Relaxed structures from a DFT study of the fcc Ir(111) / 7 atomic planes of Ta-terminated WC-type TaN(0001) / fcc Ir(111) junction

They can include metastable forms and reference structures, such as a clean host or a free molecule. Learned potentials proposed many of the starting structures, and made any amorphous part.

The stack (Ir159N39Ta52), relaxed in r2SCAN under constraints:
250
Lattice="10.7794 0 0 -5.3897 9.3352 0 0 0 45" pbc="T T F"
Ir 0 1.556 6.5
Ir 2.695 1.556 6.5
Ir 5.39 1.556 6.5
Ir 8.085 1.556 6.5
Ir -1.347 3.89 6.5
Ir 1.347 3.89 6.5
Ir 4.042 3.89 6.5
Ir 6.737 3.89 6.5
Ir -2.695 6.223 6.5
Ir 0 6.223 6.5
Ir 2.695 6.223 6.5
Ir 5.39 6.223 6.5
Ir -4.042 8.557 6.5
Ir -1.347 8.557 6.5
Ir 1.347 8.557 6.5
Ir 4.042 8.557 6.5
Ir 1.347 0.778 8.73
Ir 4.042 0.778 8.73
Ir 6.737 0.778 8.73
Ir 9.432 0.778 8.73
Ir 0 3.112 8.73
Ir 2.695 3.112 8.73
Ir 5.39 3.112 8.73
Ir 8.085 3.112 8.73
Ir -1.347 5.446 8.73
Ir 1.347 5.446 8.73
Ir 4.042 5.446 8.73
Ir 6.737 5.446 8.73
Ir -2.695 7.779 8.73
Ir 0 7.779 8.73
Ir 2.695 7.779 8.73
Ir 5.39 7.779 8.73
Ir 2.697 0.005 10.938
Ir 5.384 0.009 10.943
Ir 1.353 2.326 10.923
Ir 4.059 2.348 10.936
Ir 6.747 2.334 10.942
Ir 9.435 2.312 10.935
Ir -2.692 4.662 10.938
Ir -0.011 4.667 10.923
Ir 2.7 4.678 10.923
Ir 5.404 4.678 10.941
Ir -1.365 7.009 10.941
Ir 1.326 7.009 10.936
Ir 4.036 7.002 10.938
Ir 6.736 7.001 10.95
Ir 2.69 9.326 10.942
Ir 5.391 9.317 10.941
Ir 0.011 1.506 13.145
Ir 2.728 1.589 13.148
Ir -1.338 3.841 13.148
Ir 1.346 3.889 13.084
Ir 4.077 3.926 13.145
Ir -0.052 6.236 13.146
Ir 2.646 6.238 13.149
Ir 8.086 1.525 13.182
Ir 5.412 1.573 13.182
Ir 6.76 3.872 13.177
Ir -2.706 6.206 13.188
Ir 5.377 6.24 13.189
Ir 4.014 8.545 13.178
Ir -4.026 8.559 13.187
Ir -1.347 8.586 13.178
Ir 1.318 8.57 13.182
Ir 0.074 3.053 15.291
Ir 2.708 3.205 15.29
Ir 1.258 5.411 15.292
Ir 1.446 0.783 15.433
Ir -1.393 5.356 15.432
Ir 3.986 5.53 15.431
Ir 9.472 0.67 15.491
Ir 4.066 0.933 15.516
Ir 8.204 3.013 15.515
Ir 5.462 3.204 15.491
Ir 6.727 5.486 15.479
Ir 2.548 7.725 15.518
Ir -2.724 7.754 15.48
Ir -0.116 7.798 15.488
Ir 5.425 7.77 15.483
Ir 6.735 0.778 15.587
Ta 0.418 0.572 17.728
Ta 2.554 2.565 17.718
Ta -0.416 3.505 17.714
Ta 7.493 4.146 17.725
Ta 4.676 4.749 17.727
Ta 1.883 5.608 17.72
Ta -1.072 6.353 17.723
Ta 6.728 7.003 17.737
Ta 3.876 7.768 17.737
Ta -1.959 9.094 17.729
Ta 8.332 1.314 17.757
Ta 5.468 1.897 17.756
Ta 1.006 8.46 17.758
N 9.607 0.072 19.223
N 6.732 0.779 19.238
N 3.825 1.466 19.211
N 0.892 2.224 19.171
N 8.778 2.951 19.208
N 5.902 3.621 19.216
N 3.008 4.335 19.174
N 0.126 5.115 19.168
N -2.798 5.816 19.178
N 5.075 6.513 19.188
N 2.202 7.257 19.219
N -0.705 7.979 19.216
N -3.647 8.679 19.183
Ta 0.503 0.541 20.61
Ta 8.389 1.262 20.627
Ta 5.483 1.971 20.624
Ta 2.577 2.688 20.599
Ta -0.318 3.421 20.592
Ta 7.56 4.135 20.604
Ta 4.656 4.839 20.61
Ta 1.765 5.566 20.602
Ta -1.138 6.293 20.598
Ta 6.728 7.001 20.605
Ta 3.833 7.718 20.63
Ta 0.936 8.441 20.629
Ta -1.98 9.155 20.611
N 0.925 2.212 22.037
N 8.808 2.938 22.039
N 5.896 3.653 22.048
N 2.995 4.368 22.042
N 0.103 5.094 22.029
N -2.806 5.809 22.031
N -0.728 7.966 22.048
N -3.638 8.674 22.044
N 9.636 0.051 22.068
N 6.736 0.782 22.063
N 3.822 1.496 22.051
N 5.064 6.523 22.059
N 2.183 7.246 22.067
Ta 0.517 0.527 23.488
Ta 8.401 1.26 23.492
Ta 5.488 1.98 23.486
Ta 2.578 2.694 23.476
Ta -0.313 3.414 23.461
Ta 7.558 4.129 23.465
Ta 4.643 4.849 23.487
Ta 1.751 5.576 23.481
Ta -1.147 6.29 23.462
Ta 6.725 6.993 23.482
Ta 3.83 7.72 23.545
Ta 0.936 8.451 23.496
Ta -1.975 9.153 23.481
N 6.764 0.809 24.904
N 3.826 1.498 24.908
N 0.93 2.216 24.876
N 8.831 2.945 24.86
N 5.899 3.65 24.88
N 2.957 4.384 24.894
N 0.077 5.106 24.856
N -2.809 5.779 24.858
N -0.733 7.963 24.879
N -3.626 8.635 24.897
N 9.666 0.046 24.956
N 5.044 6.503 24.951
N 2.169 7.278 24.954
Ta 5.505 1.994 26.35
Ta 2.56 2.709 26.346
Ta -0.283 3.472 26.325
Ta 7.594 4.072 26.328
Ta -1.214 6.282 26.326
Ta -1.973 9.129 26.348
Ta 0.599 0.515 26.355
Ta 8.526 1.308 26.358
Ta 4.587 4.793 26.354
Ta 1.645 5.662 26.353
Ta 6.706 6.86 26.354
Ta 0.906 8.527 26.359
Ta 3.829 7.723 26.561
Ir -1.662 3.029 28.512
Ir -0.139 5.299 28.51
Ir -2.868 5.484 28.513
Ir 5.147 0.697 28.596
Ir 2.487 0.751 28.594
Ir 1.104 2.963 28.575
Ir 3.865 3.023 28.597
Ir 6.474 3.111 28.577
Ir 5.202 5.574 28.649
Ir 1.298 7.595 28.649
Ir -1.471 7.73 28.574
Ir 7.77 0.648 28.685
Ir 10.388 0.634 28.651
Ir 2.59 5.314 28.68
Ir -4.255 7.836 28.684
Ir 1.09 1.486 30.855
Ir 3.832 1.49 30.865
Ir 6.505 1.506 30.868
Ir 9.167 1.489 30.878
Ir -0.229 3.813 30.866
Ir 2.481 3.795 30.87
Ir 7.874 3.846 30.868
Ir 5.199 3.867 30.854
Ir -1.538 6.148 30.867
Ir 1.167 6.111 30.877
Ir 3.849 6.178 30.883
Ir 6.553 6.206 30.876
Ir -2.88 8.503 30.869
Ir -0.184 8.452 30.855
Ir 2.494 8.465 30.885
Ir 5.152 8.495 30.886
Ir -0.222 2.262 33.094
Ir 2.484 2.257 33.096
Ir 5.173 2.274 33.096
Ir 7.856 2.274 33.102
Ir -1.556 4.601 33.101
Ir 1.143 4.582 33.101
Ir 3.837 4.601 33.093
Ir 6.529 4.617 33.094
Ir -2.889 6.948 33.101
Ir -0.197 6.927 33.095
Ir 2.49 6.926 33.107
Ir 5.186 6.943 33.107
Ir -4.254 9.272 33.094
Ir -1.547 9.271 33.096
Ir 1.136 9.266 33.093
Ir 3.823 9.271 33.108
Ir -0.208 0.712 35.306
Ir 2.486 0.712 35.306
Ir 5.181 0.712 35.306
Ir 7.876 0.712 35.306
Ir -1.556 3.046 35.306
Ir 1.139 3.046 35.306
Ir 3.834 3.046 35.306
Ir 6.529 3.046 35.306
Ir -2.903 5.379 35.306
Ir -0.208 5.379 35.306
Ir 2.486 5.379 35.306
Ir 5.181 5.379 35.306
Ir -4.251 7.713 35.306
Ir -1.556 7.713 35.306
Ir 1.139 7.713 35.306
Ir 3.834 7.713 35.306
Ir 1.139 1.49 37.536
Ir 3.834 1.49 37.536
Ir 6.529 1.49 37.536
Ir 9.224 1.49 37.536
Ir -0.208 3.824 37.536
Ir 2.486 3.824 37.536
Ir 5.181 3.824 37.536
Ir 7.876 3.824 37.536
Ir -1.556 6.157 37.536
Ir 1.139 6.157 37.536
Ir 3.834 6.157 37.536
Ir 6.529 6.157 37.536
Ir -2.903 8.491 37.536
Ir -0.208 8.491 37.536
Ir 2.486 8.491 37.536
Ir 5.181 8.491 37.536

The stack (Ir158N39Ta52), relaxed in r2SCAN under constraints:
249
Lattice="10.7794 0 0 -5.3897 9.3352 0 0 0 45" pbc="T T F"
Ir 0 1.556 6.5
Ir 2.695 1.556 6.5
Ir 5.39 1.556 6.5
Ir 8.085 1.556 6.5
Ir -1.347 3.89 6.5
Ir 1.347 3.89 6.5
Ir 4.042 3.89 6.5
Ir 6.737 3.89 6.5
Ir -2.695 6.223 6.5
Ir 0 6.223 6.5
Ir 2.695 6.223 6.5
Ir 5.39 6.223 6.5
Ir -4.042 8.557 6.5
Ir -1.347 8.557 6.5
Ir 1.347 8.557 6.5
Ir 4.042 8.557 6.5
Ir 1.347 0.778 8.73
Ir 4.042 0.778 8.73
Ir 6.737 0.778 8.73
Ir 9.432 0.778 8.73
Ir 0 3.112 8.73
Ir 2.695 3.112 8.73
Ir 5.39 3.112 8.73
Ir 8.085 3.112 8.73
Ir -1.347 5.446 8.73
Ir 1.347 5.446 8.73
Ir 4.042 5.446 8.73
Ir 6.737 5.446 8.73
Ir -2.695 7.779 8.73
Ir 0 7.779 8.73
Ir 2.695 7.779 8.73
Ir 5.39 7.779 8.73
Ir 2.707 0.005 10.928
Ir 5.393 0.007 10.933
Ir 1.328 2.341 10.937
Ir 9.417 2.32 10.947
Ir 4.023 2.353 10.929
Ir 8.082 4.645 10.941
Ir -0.012 4.666 10.946
Ir 2.681 4.684 10.939
Ir 5.391 4.669 10.935
Ir -4.032 6.991 10.943
Ir -1.342 6.995 10.928
Ir 1.344 7.011 10.928
Ir 4.049 7.005 10.94
Ir -5.379 9.329 10.921
Ir 6.727 2.326 10.958
Ir 2.696 9.331 10.956
Ir 5.326 1.582 13.142
Ir -2.682 6.198 13.145
Ir -0.006 6.235 13.144
Ir 2.677 6.231 13.136
Ir -3.995 8.547 13.136
Ir -1.319 8.547 13.137
Ir 4.092 8.55 13.131
Ir -0.034 1.533 13.152
Ir 8.054 1.512 13.237
Ir 2.673 1.593 13.17
Ir -1.364 3.851 13.221
Ir 1.328 3.904 13.155
Ir 4.008 3.93 13.157
Ir 6.714 3.888 13.181
Ir 5.401 6.235 13.184
Ir 1.36 8.546 13.219
Ir 1.333 0.793 15.334
Ir 3.875 0.738 15.38
Ir 6.432 0.782 15.374
Ir -0.054 2.857 15.403
Ir -2.312 7.601 15.407
Ir 5.662 7.869 15.446
Ir 8.01 2.987 15.492
Ir 5.217 3.234 15.486
Ir 2.553 3.381 15.456
Ir -1.005 5.292 15.472
Ir 6.849 5.415 15.5
Ir 3.962 5.827 15.508
Ir 1.324 6.534 15.478
Ir 3.062 8.588 15.531
Ta -0.034 8.023 17.421
Ta 0.816 5.088 17.546
Ta 10.296 0.091 17.551
Ta 7.527 0.866 17.634
Ta 4.644 1.592 17.628
Ta 1.627 2.249 17.622
Ta -1.283 3.039 17.642
Ta 3.743 4.356 17.648
Ta -2.186 5.916 17.631
Ta 2.869 7.2 17.643
Ta -2.983 8.77 17.589
Ta 6.627 3.747 17.668
Ta 5.729 6.545 17.664
N 5.815 0.351 19.028
N 1.198 6.798 19.018
N -1.687 7.563 19.023
N 2.901 1.075 19.063
N -0.027 1.8 19.066
N 7.866 2.523 19.116
N 4.973 3.227 19.124
N 2.054 3.924 19.079
N -0.863 4.684 19.08
N 7.013 5.395 19.127
N 4.115 6.077 19.12
N -4.617 8.261 19.063
N 3.299 8.951 19.081
Ta -0.022 8.014 20.43
Ta 10.338 0.117 20.474
Ta 7.448 0.826 20.489
Ta 4.546 1.544 20.483
Ta 1.635 2.266 20.483
Ta -1.266 2.992 20.499
Ta 6.614 3.709 20.513
Ta 3.704 4.418 20.502
Ta 0.797 5.141 20.467
Ta -2.095 5.874 20.491
Ta 5.775 6.585 20.509
Ta 2.872 7.288 20.492
Ta -2.924 8.741 20.471
N 5.787 0.34 21.909
N 2.881 1.071 21.914
N -0.026 1.789 21.927
N 7.857 2.506 21.933
N 4.953 3.223 21.926
N 2.037 3.942 21.921
N -0.854 4.671 21.929
N 7.029 5.394 21.938
N 4.119 6.099 21.935
N 1.211 6.814 21.912
N -1.672 7.546 21.912
N -4.582 8.264 21.926
N 3.297 8.966 21.928
Ta 4.545 1.549 23.345
Ta 10.342 0.116 23.364
Ta 7.444 0.827 23.358
Ta 1.629 2.268 23.356
Ta -1.276 2.993 23.367
Ta 6.608 3.712 23.359
Ta 3.703 4.417 23.354
Ta 0.797 5.137 23.362
Ta -2.097 5.873 23.369
Ta 5.782 6.586 23.367
Ta 2.877 7.285 23.363
Ta -0.015 8.011 23.351
Ta -2.916 8.74 23.355
N 4.951 3.226 24.74
N 5.809 0.364 24.754
N 2.905 1.09 24.751
N -0.035 1.792 24.789
N 7.827 2.52 24.76
N 2.044 3.913 24.759
N -0.888 4.674 24.797
N 7 5.402 24.766
N 4.123 6.07 24.759
N 1.227 6.781 24.79
N -1.654 7.564 24.79
N -4.575 8.266 24.788
N 3.298 8.959 24.789
Ta 10.341 0.117 26.232
Ta 7.483 0.877 26.241
Ta 4.615 1.572 26.213
Ta 1.654 2.206 26.24
Ta -1.361 3.02 26.245
Ta 6.551 3.764 26.221
Ta 3.686 4.347 26.217
Ta 0.775 5.013 26.247
Ta 5.715 6.598 26.244
Ta 2.894 7.197 26.243
Ta 0.1 8.049 26.242
Ta -2.849 8.799 26.239
Ta -2.191 5.956 26.251
Ir 4.948 3.234 28.387
Ir 6.152 0.849 28.457
Ir 0.877 0.878 28.491
Ir 3.484 0.921 28.478
Ir 9.028 0.894 28.487
Ir 7.689 3.131 28.486
Ir -0.343 3.245 28.54
Ir 2.278 3.391 28.452
Ir 6.414 5.471 28.459
Ir 3.674 5.662 28.48
Ir -3.183 7.813 28.536
Ir 4.939 7.943 28.489
Ir 2.199 7.991 28.536
Ir -1.716 5.513 28.68
Ir 0.919 5.666 28.675
Ir -0.532 7.872 28.673
Ir -0.423 1.683 30.783
Ir 2.255 1.71 30.792
Ir 4.919 1.693 30.788
Ir 7.616 1.669 30.791
Ir -1.776 3.966 30.826
Ir 0.941 4.049 30.821
Ir 3.624 4.032 30.789
Ir 6.298 3.984 30.79
Ir -3.126 6.301 30.822
Ir 4.972 6.331 30.792
Ir 2.288 6.385 30.823
Ir -4.494 8.665 30.781
Ir -1.84 8.696 30.823
Ir 0.858 8.697 30.819
Ir 3.589 8.698 30.781
Ir -0.442 6.35 30.884
Ir 2.237 0.132 33.029
Ir 4.928 0.133 33.034
Ir 7.638 0.125 33.031
Ir 10.338 0.125 33.02
Ir 6.292 2.449 33.028
Ir 8.993 2.441 33.029
Ir 0.909 2.465 33.031
Ir 3.596 2.468 33.028
Ir -0.434 4.786 33.047
Ir 2.271 4.807 33.034
Ir 4.959 4.793 33.028
Ir 7.647 4.771 33.035
Ir -1.799 7.127 33.047
Ir 0.911 7.137 33.047
Ir 3.616 7.137 33.028
Ir 6.299 7.121 33.032
Ir 0.907 0.903 35.24
Ir 3.602 0.903 35.24
Ir 6.297 0.903 35.24
Ir 8.991 0.903 35.24
Ir -0.441 3.237 35.24
Ir 2.254 3.237 35.24
Ir 4.949 3.237 35.24
Ir 7.644 3.237 35.24
Ir -1.788 5.571 35.24
Ir 0.907 5.571 35.24
Ir 3.602 5.571 35.24
Ir 6.296 5.571 35.24
Ir -3.135 7.905 35.24
Ir -0.441 7.905 35.24
Ir 2.254 7.905 35.24
Ir 4.949 7.905 35.24
Ir -0.441 1.681 37.47
Ir 2.254 1.681 37.47
Ir 4.949 1.681 37.47
Ir 7.644 1.681 37.47
Ir -1.788 4.015 37.47
Ir 0.907 4.015 37.47
Ir 3.602 4.015 37.47
Ir 6.296 4.015 37.47
Ir -3.135 6.349 37.47
Ir -0.441 6.349 37.47
Ir 2.254 6.349 37.47
Ir 4.949 6.349 37.47
Ir -4.483 8.683 37.47
Ir -1.788 8.683 37.47
Ir 0.907 8.683 37.47
Ir 3.602 8.683 37.47

The stack (Ir157N39Ta52), relaxed in r2SCAN under constraints:
248
Lattice="10.7794 0 0 -5.3897 9.3352 0 0 0 45" pbc="T T F"
Ir 0 1.556 6.5
Ir 2.695 1.556 6.5
Ir 5.39 1.556 6.5
Ir 8.085 1.556 6.5
Ir -1.347 3.89 6.5
Ir 1.347 3.89 6.5
Ir 4.042 3.89 6.5
Ir 6.737 3.89 6.5
Ir -2.695 6.223 6.5
Ir 0 6.223 6.5
Ir 2.695 6.223 6.5
Ir 5.39 6.223 6.5
Ir -4.042 8.557 6.5
Ir -1.347 8.557 6.5
Ir 1.347 8.557 6.5
Ir 4.042 8.557 6.5
Ir 1.347 0.778 8.73
Ir 4.042 0.778 8.73
Ir 6.737 0.778 8.73
Ir 9.432 0.778 8.73
Ir 0 3.112 8.73
Ir 2.695 3.112 8.73
Ir 5.39 3.112 8.73
Ir 8.085 3.112 8.73
Ir -1.347 5.446 8.73
Ir 1.347 5.446 8.73
Ir 4.042 5.446 8.73
Ir 6.737 5.446 8.73
Ir -2.695 7.779 8.73
Ir 0 7.779 8.73
Ir 2.695 7.779 8.73
Ir 5.39 7.779 8.73
Ir 8.081 0.006 10.937
Ir 1.351 2.321 10.925
Ir 4.049 2.336 10.936
Ir 6.741 2.33 10.937
Ir 9.424 2.33 10.937
Ir -0.006 4.656 10.938
Ir 2.692 4.667 10.886
Ir 5.395 4.679 10.926
Ir 1.33 7.001 10.925
Ir 4.032 7.008 10.936
Ir 2.702 0.003 10.96
Ir 10.776 0.003 10.954
Ir 8.078 4.666 10.954
Ir -1.354 6.989 10.959
Ir 6.725 7.009 10.959
Ir -0.001 9.333 10.952
Ir 0.034 1.562 13.139
Ir 1.375 3.888 13.074
Ir 4.025 3.918 13.074
Ir 6.712 3.917 13.139
Ir 2.674 6.197 13.073
Ir 1.33 8.523 13.135
Ir 2.736 1.574 13.22
Ir 5.397 1.575 13.159
Ir 8.083 1.556 13.201
Ir -1.339 3.872 13.164
Ir -2.716 6.219 13.184
Ir -0.009 6.178 13.221
Ir 5.35 6.253 13.221
Ir -1.338 8.545 13.183
Ir -4.041 8.574 13.184
Ir 4.018 8.556 13.159
Ir 4.322 0.688 15.465
Ir 1.382 1.134 15.485
Ir -1.231 2.152 15.472
Ir 6.821 2.498 15.468
Ir -1.547 5.265 15.461
Ir 6.412 5.288 15.485
Ir 0.308 7.569 15.487
Ir -2.698 7.78 15.468
Ir 5.324 8.06 15.468
Ir 2.514 9.292 15.464
Ir 4.021 3.489 15.606
Ir 1.017 4.105 15.609
Ir 3.057 6.396 15.605
Ta 9.396 0.325 17.549
Ta 6.375 1.026 17.544
Ta 8.495 3.295 17.541
Ta 3.432 1.789 17.603
Ta 0.587 2.537 17.603
Ta 5.594 3.894 17.6
Ta 2.699 4.66 17.598
Ta -0.155 5.459 17.61
Ta -3.067 6.117 17.618
Ta 4.819 6.731 17.606
Ta 1.916 7.548 17.606
Ta -1.067 8.274 17.617
Ta -3.938 8.926 17.619
N -1.053 2.041 19.042
N 6.845 2.72 19.037
N 2.307 9.217 19.042
N 4.743 0.595 19.061
N 1.839 1.303 19.085
N 3.932 3.456 19.08
N 1.038 4.195 19.085
N -1.841 4.923 19.065
N 6.038 5.596 19.085
N 3.126 6.33 19.084
N 0.222 7.081 19.089
N -2.689 7.772 19.099
N 5.197 8.461 19.066
Ta 6.432 1.068 20.45
Ta 9.333 0.352 20.455
Ta 3.519 1.788 20.47
Ta 0.616 2.511 20.472
Ta 8.502 3.224 20.452
Ta 5.602 3.933 20.466
Ta 2.699 4.66 20.475
Ta -0.199 5.386 20.481
Ta -3.1 6.095 20.484
Ta 4.778 6.806 20.476
Ta 1.88 7.536 20.476
Ta -1.029 8.254 20.484
Ta -3.938 8.968 20.483
N 4.779 0.589 21.909
N 1.865 1.31 21.913
N -1.041 2.028 21.909
N 6.848 2.741 21.899
N 3.943 3.461 21.903
N 1.033 4.181 21.914
N -1.863 4.899 21.918
N 6.021 5.62 21.914
N 3.117 6.336 21.914
N 0.215 7.054 21.924
N -2.686 7.774 21.927
N 5.187 8.493 21.917
N 2.289 9.209 21.909
Ta 9.332 0.352 23.345
Ta 6.435 1.066 23.337
Ta 3.535 1.788 23.333
Ta 0.619 2.505 23.344
Ta 8.494 3.227 23.342
Ta 5.599 3.946 23.331
Ta 2.696 4.655 23.334
Ta 4.774 6.819 23.346
Ta 1.872 7.524 23.349
Ta -0.21 5.373 23.357
Ta -3.106 6.104 23.359
Ta -1.022 8.248 23.359
Ta -3.927 8.975 23.353
N 4.803 0.605 24.746
N 1.895 1.328 24.742
N 6.819 2.756 24.738
N 3.944 3.463 24.722
N 1.037 4.15 24.747
N 5.99 5.635 24.748
N 3.117 6.306 24.743
N -1.045 2.029 24.772
N -1.897 4.907 24.785
N 0.222 7.018 24.787
N -2.664 7.798 24.79
N 5.194 8.501 24.776
N 2.29 9.197 24.773
Ta 9.332 0.353 26.216
Ta 6.477 1.115 26.223
Ta 3.607 1.811 26.201
Ta 0.644 2.444 26.226
Ta 8.411 3.254 26.226
Ta 5.544 3.999 26.2
Ta 2.68 4.584 26.201
Ta -0.234 5.248 26.237
Ta -3.203 6.187 26.239
Ta 4.708 6.832 26.227
Ta 1.889 7.434 26.23
Ta -0.906 8.288 26.238
Ta -3.859 9.038 26.23
Ir 5.15 1.086 28.443
Ir 3.945 3.471 28.372
Ir 1.275 3.626 28.439
Ir 5.412 5.707 28.443
Ir -0.125 1.114 28.476
Ir 8.026 1.131 28.471
Ir 2.483 1.156 28.469
Ir 6.686 3.368 28.469
Ir -1.346 3.481 28.522
Ir 2.672 5.897 28.466
Ir -4.184 8.049 28.524
Ir 1.197 8.227 28.524
Ir 3.936 8.179 28.474
Ir -2.717 5.751 28.667
Ir -0.083 5.903 28.663
Ir -1.532 8.108 28.667
Ir 1.252 1.947 30.778
Ir 3.917 1.93 30.775
Ir 6.614 1.906 30.777
Ir 9.354 1.919 30.769
Ir 5.296 4.221 30.775
Ir 8.001 4.203 30.811
Ir -0.062 4.285 30.807
Ir 2.621 4.268 30.774
Ir 6.651 6.537 30.809
Ir 1.287 6.621 30.81
Ir 3.97 6.567 30.778
Ir -2.843 8.932 30.812
Ir -0.143 8.934 30.807
Ir 2.588 8.935 30.767
Ir 5.283 8.901 30.768
Ir -1.443 6.585 30.873
Ir 1.234 0.369 33.015
Ir 3.926 0.37 33.021
Ir 6.636 0.362 33.018
Ir 9.336 0.361 33.006
Ir -0.093 2.701 33.018
Ir 2.593 2.704 33.014
Ir 5.29 2.686 33.014
Ir 7.991 2.678 33.015
Ir -1.437 5.022 33.033
Ir 1.269 5.043 33.02
Ir 3.957 5.029 33.014
Ir 6.645 5.007 33.022
Ir -2.801 7.363 33.034
Ir -0.09 7.373 33.034
Ir 2.614 7.373 33.015
Ir 5.297 7.357 33.018
Ir -0.095 1.14 35.226
Ir 2.6 1.14 35.226
Ir 5.294 1.14 35.226
Ir 7.989 1.14 35.226
Ir -1.443 3.474 35.226
Ir 1.252 3.474 35.226
Ir 3.947 3.474 35.226
Ir 6.642 3.474 35.226
Ir -2.79 5.807 35.226
Ir -0.095 5.807 35.226
Ir 2.6 5.807 35.226
Ir 5.294 5.807 35.226
Ir -4.138 8.141 35.226
Ir -1.443 8.141 35.226
Ir 1.252 8.141 35.226
Ir 3.947 8.141 35.226
Ir 1.252 1.918 37.457
Ir 3.947 1.918 37.457
Ir 6.642 1.918 37.457
Ir 9.337 1.918 37.457
Ir -0.095 4.252 37.457
Ir 2.6 4.252 37.457
Ir 5.294 4.252 37.457
Ir 7.989 4.252 37.457
Ir -1.443 6.585 37.457
Ir 1.252 6.585 37.457
Ir 3.947 6.585 37.457
Ir 6.642 6.585 37.457
Ir -2.79 8.919 37.457
Ir -0.095 8.919 37.457
Ir 2.6 8.919 37.457
Ir 5.294 8.919 37.457

One of the parted halves (Ir80N39Ta52), relaxed in r2SCAN with the first 32 atoms held:
171
Lattice="10.7794 0 0 -5.3897 9.3352 0 0 0 45" pbc="T T F"
Ir 0 1.556 6.5
Ir 2.695 1.556 6.5
Ir 5.39 1.556 6.5
Ir 8.085 1.556 6.5
Ir -1.347 3.89 6.5
Ir 1.347 3.89 6.5
Ir 4.042 3.89 6.5
Ir 6.737 3.89 6.5
Ir -2.695 6.223 6.5
Ir 0 6.223 6.5
Ir 2.695 6.223 6.5
Ir 5.39 6.223 6.5
Ir -4.042 8.557 6.5
Ir -1.347 8.557 6.5
Ir 1.347 8.557 6.5
Ir 4.042 8.557 6.5
Ir 1.347 0.778 8.73
Ir 4.042 0.778 8.73
Ir 6.737 0.778 8.73
Ir 9.432 0.778 8.73
Ir 0 3.112 8.73
Ir 2.695 3.112 8.73
Ir 5.39 3.112 8.73
Ir 8.085 3.112 8.73
Ir -1.347 5.446 8.73
Ir 1.347 5.446 8.73
Ir 4.042 5.446 8.73
Ir 6.737 5.446 8.73
Ir -2.695 7.779 8.73
Ir 0 7.779 8.73
Ir 2.695 7.779 8.73
Ir 5.39 7.779 8.73
Ir 2.674 0.008 10.936
Ir 5.384 0 10.938
Ir 10.762 0.007 10.941
Ir -1.345 2.339 10.938
Ir 1.342 2.342 10.942
Ir 4.038 2.324 10.943
Ir 6.739 2.316 10.941
Ir 5.393 4.645 10.935
Ir -2.689 4.659 10.923
Ir 0.017 4.681 10.936
Ir 2.705 4.667 10.942
Ir -1.342 7.011 10.923
Ir 1.362 7.011 10.941
Ir 4.045 6.995 10.938
Ir 6.727 7.001 10.923
Ir 2.695 9.334 10.95
Ir 6.749 3.84 13.146
Ir -1.313 3.923 13.149
Ir -2.695 6.222 13.084
Ir 5.4 6.175 13.149
Ir 0.036 6.259 13.146
Ir -4.094 8.57 13.145
Ir -1.395 8.572 13.148
Ir 5.362 1.543 13.178
Ir 0.001 1.584 13.177
Ir 2.666 1.568 13.181
Ir 8.102 1.557 13.187
Ir 1.37 3.906 13.182
Ir 4.044 3.859 13.182
Ir 2.719 6.205 13.177
Ir 4.032 8.538 13.188
Ir 1.336 8.573 13.189
Ir 6.812 5.388 15.292
Ir -1.333 5.54 15.293
Ir -2.783 7.746 15.289
Ir 8.182 3.117 15.432
Ir 5.346 7.688 15.433
Ir -0.055 7.865 15.431
Ir 3.896 0.723 15.513
Ir 1.231 0.794 15.488
Ir 6.774 0.768 15.481
Ir 9.403 0.752 15.479
Ir 5.431 3.003 15.49
Ir 0.024 3.265 15.519
Ir 4.162 5.345 15.517
Ir 1.422 5.535 15.492
Ir 2.686 7.817 15.48
Ir 2.693 3.11 15.587
Ta 5.223 0.757 17.729
Ta -0.611 2.084 17.729
Ta 7.156 2.898 17.726
Ta -1.49 4.889 17.719
Ta 6.319 5.83 17.719
Ta 3.451 6.473 17.729
Ta 0.632 7.072 17.725
Ta -2.161 7.929 17.718
Ta 5.665 8.677 17.727
Ta 2.688 9.328 17.736
Ta 2.352 1.451 17.756
Ta 4.289 3.641 17.756
Ta 1.424 4.224 17.757
N 3.547 0.245 19.212
N 0.641 0.968 19.218
N 8.48 1.67 19.182
N 5.563 2.399 19.217
N 2.688 3.104 19.238
N -0.218 3.791 19.212
N 7.627 4.55 19.173
N 4.735 5.277 19.212
N 1.861 5.946 19.218
N -1.035 6.658 19.173
N -3.919 7.439 19.173
N 3.94 8.141 19.183
N 1.035 8.837 19.182
Ta 5.18 0.707 20.611
Ta 2.28 1.429 20.626
Ta -0.634 2.145 20.612
Ta 7.239 2.869 20.606
Ta 4.343 3.589 20.625
Ta 1.441 4.295 20.626
Ta -1.466 5.013 20.6
Ta 6.417 5.747 20.6
Ta 3.518 6.461 20.612
Ta 0.616 7.163 20.606
Ta -2.278 7.888 20.6
Ta 5.599 8.616 20.606
Ta 2.688 9.328 20.603
N 8.488 1.668 22.043
N 7.659 4.543 22.041
N -1.043 6.69 22.041
N -3.941 7.415 22.041
N 3.934 8.134 22.043
N 1.031 8.845 22.043
N 3.522 0.227 22.051
N 0.615 0.95 22.052
N 5.59 2.386 22.052
N 2.688 3.104 22.063
N -0.221 3.82 22.051
N 4.763 5.265 22.051
N 1.859 5.976 22.052
Ta 5.177 0.709 23.488
Ta 2.275 1.427 23.494
Ta -0.63 2.146 23.488
Ta 7.247 2.865 23.484
Ta 4.347 3.584 23.494
Ta 1.443 4.3 23.494
Ta -1.46 5.018 23.483
Ta 6.42 5.739 23.483
Ta 3.518 6.457 23.488
Ta 0.616 7.171 23.484
Ta -2.285 7.89 23.483
Ta 5.591 8.611 23.485
Ta 2.688 9.327 23.483
N 3.519 0.229 24.884
N 0.614 0.949 24.884
N 8.491 1.667 24.881
N 5.591 2.385 24.884
N 2.688 3.104 24.889
N -0.216 3.822 24.884
N 7.663 4.541 24.88
N 4.762 5.26 24.884
N 1.859 5.977 24.884
N -1.043 6.693 24.88
N -3.944 7.413 24.88
N 3.933 8.132 24.881
N 1.031 8.847 24.881
Ta 5.177 0.709 26.349
Ta -0.63 2.146 26.349
Ta 7.249 2.864 26.347
Ta -1.459 5.019 26.347
Ta 6.42 5.737 26.347
Ta 3.518 6.456 26.349
Ta 0.615 7.173 26.347
Ta -2.287 7.89 26.347
Ta 5.59 8.609 26.348
Ta 2.688 9.327 26.347
Ta 2.274 1.427 26.353
Ta 4.348 3.583 26.353
Ta 1.443 4.301 26.353
